Relaxed structures: I4/mmm Pt2Si(100) on P-3m1 BaMg2P2(0001)

6 cells of Pt2Si(100) on 8 of BaMg2P2(0001), with [010] along [1-100]; the film is strained by −2.6% and −4.3% in the plane and +4.4% along its normal. The learned potential PET-MAD placed the film on the substrate, for up to three pairs of terminations. DFT then relaxed up to 6 Å on each side of the interface, with the rest of the substrate held and the rest of the film rigid, and the same atoms of each slab alone.

The interface (24 Ba, 48 Mg, 48 P, 72 Pt and 36 Si atoms), relaxed in r2SCAN+rVV10:
228
Lattice="0 7.5345 0 -17.4001 0 0 0 0 46.08" pbc="T T F"
Mg -15.231 1.257 6.511
Mg -10.881 1.257 6.511
Mg -6.531 1.257 6.511
Mg -2.181 1.257 6.511
Mg -13.056 5.025 6.511
Mg -8.706 5.025 6.511
Mg -4.356 5.025 6.511
Mg -0.006 5.025 6.511
P -13.054 2.511 7.063
P -8.704 2.511 7.063
P -4.354 2.511 7.063
P -0.004 2.511 7.063
P -15.229 6.279 7.063
P -10.879 6.279 7.063
P -6.529 6.279 7.063
P -2.179 6.279 7.063
Ba -13.049 0.003 9.244
Ba -8.699 0.003 9.244
Ba -4.349 0.003 9.244
Ba 0.001 0.003 9.244
Ba -15.224 3.77 9.244
Ba -10.874 3.77 9.244
Ba -6.524 3.77 9.244
Ba -2.174 3.77 9.244
P -15.225 1.256 11.33
P -10.875 1.256 11.33
P -6.525 1.256 11.33
P -2.175 1.256 11.33
P -13.05 5.023 11.33
P -8.7 5.023 11.33
P -4.35 5.023 11.33
P 0 5.023 11.33
Mg -13.05 2.511 12.088
Mg -8.7 2.511 12.088
Mg -4.35 2.511 12.088
Mg 0 2.511 12.088
Mg -15.225 6.279 12.088
Mg -10.875 6.279 12.088
Mg -6.525 6.279 12.088
Mg -2.175 6.279 12.088
Mg -15.225 1.256 13.946
Mg -10.875 1.256 13.946
Mg -6.525 1.256 13.946
Mg -2.175 1.256 13.946
Mg -13.05 5.023 13.946
Mg -8.7 5.023 13.946
Mg -4.35 5.023 13.946
Mg 0 5.023 13.946
P -13.05 2.511 14.705
P -8.7 2.511 14.705
P -4.35 2.511 14.705
P 0 2.511 14.705
P -15.225 6.279 14.705
P -10.875 6.279 14.705
P -6.525 6.279 14.705
P -2.175 6.279 14.705
Ba -13.05 0 16.806
Ba -8.7 0 16.806
Ba -4.35 0 16.806
Ba 0 0 16.806
Ba -15.225 3.767 16.806
Ba -10.875 3.767 16.806
Ba -6.525 3.767 16.806
Ba -2.175 3.767 16.806
P -15.225 1.256 18.908
P -10.875 1.256 18.908
P -6.525 1.256 18.908
P -2.175 1.256 18.908
P -13.05 5.023 18.908
P -8.7 5.023 18.908
P -4.35 5.023 18.908
P 0 5.023 18.908
Mg -13.05 2.511 19.667
Mg -8.7 2.511 19.667
Mg -4.35 2.511 19.667
Mg 0 2.511 19.667
Mg -15.225 6.279 19.667
Mg -10.875 6.279 19.667
Mg -6.525 6.279 19.667
Mg -2.175 6.279 19.667
Mg -15.225 1.256 21.524
Mg -10.875 1.256 21.524
Mg -6.525 1.256 21.524
Mg -2.175 1.256 21.524
Mg -13.05 5.023 21.524
Mg -8.7 5.023 21.524
Mg -4.35 5.023 21.524
Mg 0 5.023 21.524
P -13.05 2.511 22.283
P -8.7 2.511 22.283
P -4.35 2.511 22.283
P 0 2.511 22.283
P -15.225 6.279 22.283
P -10.875 6.279 22.283
P -6.525 6.279 22.283
P -2.175 6.279 22.283
Ba -6.562 3.742 24.336
Ba -4.309 7.508 24.338
Ba -13.044 0.016 24.39
Ba -10.869 3.722 24.41
Ba -15.229 3.784 24.39
Ba -2.159 3.759 24.367
Ba -8.715 7.527 24.366
Ba -0.006 7.492 24.412
P -6.512 1.214 26.298
P -4.358 4.984 26.306
P -15.204 1.266 26.514
P -10.777 1.311 26.534
P -13.068 5.031 26.515
P -0.096 5.083 26.531
P -2.096 1.231 26.563
P -8.776 4.995 26.551
Mg -4.32 2.428 27.016
Mg -17.362 2.551 27.036
Mg -6.556 6.192 27.015
Mg -10.908 6.313 27.035
Mg -13.131 2.542 27.293
Mg -15.141 6.309 27.289
Mg -8.468 2.597 27.352
Mg -2.397 6.367 27.358
Pt -6.832 0.785 28.74
Pt -4.029 4.553 28.747
Pt -9.832 0.848 28.821
Pt -1.02 4.625 28.827
Pt -1.318 1.022 28.958
Pt -15.48 1.078 28.995
Pt -12.772 4.842 28.994
Pt -9.537 4.781 28.95
Pt -4.063 1.122 29.339
Pt -6.795 4.888 29.341
Pt -12.499 1.122 29.41
Si -11.097 3.038 29.403
Pt -15.753 4.894 29.417
Si -17.154 6.813 29.406
Si -5.688 2.815 29.484
Si -5.175 6.587 29.479
Si -17.048 2.757 29.635
Si -11.202 6.519 29.634
Si -8.253 1.281 30.638
Si -2.604 5.045 30.642
Si -14.067 1.214 31.201
Si -2.544 1.299 31.245
Si -14.181 4.981 31.204
Si -8.313 5.068 31.245
Pt -9.708 3.103 31.331
Pt -12.608 3.188 31.331
Pt -4.057 3.228 31.306
Pt -1.18 3.229 31.345
Pt -1.147 6.867 31.33
Pt -15.641 6.957 31.332
Pt -9.676 6.999 31.346
Pt -6.8 6.998 31.307
Pt -15.557 3.015 31.412
Pt -12.692 6.783 31.411
Pt -6.931 3.091 31.468
Pt -3.928 6.857 31.463
Pt -15.563 1.248 33.436
Pt -12.726 1.277 33.366
Pt -9.709 1.291 33.41
Pt -6.905 1.266 33.446
Pt -3.932 1.334 33.391
Pt -1.127 1.302 33.373
Si -11.189 3.148 33.374
Si -17.049 3.178 33.393
Si -5.443 3.185 33.405
Pt -15.526 5.044 33.365
Pt -12.689 5.015 33.436
Pt -3.948 5.034 33.445
Pt -9.726 5.071 33.374
Pt -6.921 5.103 33.392
Pt -1.144 5.056 33.409
Si -17.064 6.914 33.374
Si -11.204 6.947 33.394
Si -5.41 6.952 33.405
Si -14.126 1.296 35.485
Si -8.326 1.296 35.485
Si -2.526 1.296 35.485
Pt -15.616 3.179 35.461
Pt -12.636 3.178 35.462
Pt -9.816 3.179 35.461
Pt -6.836 3.178 35.462
Pt -4.016 3.179 35.461
Pt -1.036 3.178 35.462
Si -14.126 5.063 35.485
Si -8.326 5.063 35.485
Si -2.526 5.063 35.485
Pt -15.616 6.947 35.461
Pt -12.636 6.946 35.462
Pt -9.816 6.947 35.461
Pt -6.836 6.946 35.462
Pt -4.016 6.947 35.461
Pt -1.036 6.946 35.462
Pt -15.55 1.294 37.495
Pt -12.702 1.294 37.494
Pt -9.75 1.294 37.495
Pt -6.902 1.294 37.494
Pt -3.95 1.294 37.495
Pt -1.102 1.294 37.494
Pt -15.55 5.061 37.495
Pt -12.702 5.061 37.494
Pt -9.75 5.061 37.495
Pt -6.902 5.061 37.494
Pt -3.95 5.061 37.495
Pt -1.102 5.061 37.494
Si -17.024 3.178 37.629
Si -11.224 3.178 37.629
Si -5.424 3.178 37.629
Si -17.024 6.945 37.629
Si -11.224 6.945 37.629
Si -5.424 6.945 37.629
Si -14.12 1.294 39.622
Si -8.319 1.294 39.622
Si -2.519 1.294 39.622
Pt -15.552 3.175 39.568
Pt -12.683 3.176 39.572
Pt -9.752 3.175 39.568
Pt -6.883 3.176 39.572
Pt -3.952 3.175 39.568
Pt -1.083 3.176 39.572
Si -14.12 5.061 39.622
Si -8.319 5.061 39.622
Si -2.519 5.061 39.622
Pt -15.552 6.943 39.568
Pt -12.683 6.944 39.572
Pt -9.752 6.943 39.568
Pt -6.883 6.944 39.572
Pt -3.952 6.943 39.568
Pt -1.083 6.944 39.572

The strained slab of I4/mmm Pt2Si(100) alone (72 Pt and 36 Si atoms), relaxed in r2SCAN+rVV10:
108
Lattice="0 7.5345 0 -17.4001 0 0 0 0 24" pbc="T T F"
Si -17.023 3.136 6.75
Si -11.223 3.136 6.751
Si -5.423 3.136 6.751
Si -17.023 6.903 6.751
Si -11.223 6.903 6.75
Si -5.423 6.903 6.75
Pt -15.618 1.252 6.891
Pt -12.628 1.252 6.891
Pt -9.818 1.252 6.891
Pt -6.828 1.252 6.891
Pt -4.018 1.252 6.891
Pt -1.028 1.252 6.891
Pt -15.618 5.019 6.891
Pt -12.628 5.019 6.891
Pt -9.818 5.019 6.891
Pt -6.828 5.019 6.891
Pt -4.018 5.019 6.891
Pt -1.028 5.019 6.891
Si -14.123 1.252 8.838
Si -8.323 1.252 8.838
Si -2.523 1.252 8.838
Si -14.123 5.019 8.838
Si -8.323 5.02 8.838
Si -2.523 5.019 8.838
Pt -15.598 3.136 8.926
Pt -12.649 3.136 8.926
Pt -9.798 3.136 8.926
Pt -6.849 3.136 8.926
Pt -3.998 3.136 8.926
Pt -1.049 3.136 8.926
Pt -15.598 6.903 8.926
Pt -12.649 6.903 8.926
Pt -9.798 6.903 8.926
Pt -6.849 6.903 8.926
Pt -3.998 6.903 8.926
Pt -1.049 6.903 8.926
Pt -15.538 1.253 10.963
Pt -12.71 1.252 10.963
Pt -9.738 1.253 10.963
Pt -6.91 1.252 10.963
Pt -3.938 1.253 10.963
Pt -1.11 1.252 10.963
Si -17.024 3.136 10.954
Si -11.224 3.136 10.954
Si -5.424 3.136 10.954
Pt -15.538 5.02 10.963
Pt -12.71 5.02 10.963
Pt -9.738 5.02 10.963
Pt -6.91 5.02 10.963
Pt -3.938 5.02 10.963
Pt -1.11 5.02 10.963
Si -17.024 6.904 10.954
Si -11.224 6.903 10.954
Si -5.424 6.904 10.954
Si -14.124 1.253 13.038
Si -8.325 1.253 13.038
Si -2.524 1.253 13.038
Pt -15.615 3.137 13.014
Pt -12.635 3.136 13.015
Pt -9.815 3.137 13.014
Pt -6.835 3.136 13.015
Pt -4.014 3.137 13.014
Pt -1.035 3.136 13.015
Si -14.124 5.021 13.038
Si -8.325 5.021 13.038
Si -2.524 5.021 13.038
Pt -15.615 6.904 13.014
Pt -12.635 6.904 13.015
Pt -9.815 6.904 13.014
Pt -6.835 6.904 13.015
Pt -4.014 6.904 13.014
Pt -1.035 6.904 13.015
Pt -15.549 1.252 15.048
Pt -12.701 1.252 15.047
Pt -9.749 1.252 15.048
Pt -6.901 1.252 15.047
Pt -3.949 1.252 15.048
Pt -1.101 1.252 15.047
Pt -15.549 5.019 15.048
Pt -12.701 5.019 15.047
Pt -9.749 5.019 15.048
Pt -6.901 5.019 15.047
Pt -3.949 5.019 15.048
Pt -1.101 5.019 15.047
Si -17.023 3.136 15.182
Si -11.223 3.136 15.182
Si -5.423 3.136 15.182
Si -17.023 6.903 15.182
Si -11.223 6.903 15.182
Si -5.423 6.903 15.182
Pt -15.551 3.133 17.121
Pt -12.681 3.134 17.125
Pt -9.751 3.133 17.121
Pt -6.881 3.134 17.125
Pt -3.951 3.133 17.121
Pt -1.081 3.134 17.125
Pt -15.551 6.901 17.121
Pt -12.681 6.901 17.125
Pt -9.751 6.901 17.121
Pt -6.881 6.901 17.125
Pt -3.951 6.901 17.121
Pt -1.081 6.901 17.125
Si -14.118 1.252 17.176
Si -8.318 1.252 17.176
Si -2.518 1.252 17.176
Si -14.118 5.019 17.176
Si -8.318 5.019 17.176
Si -2.518 5.019 17.176
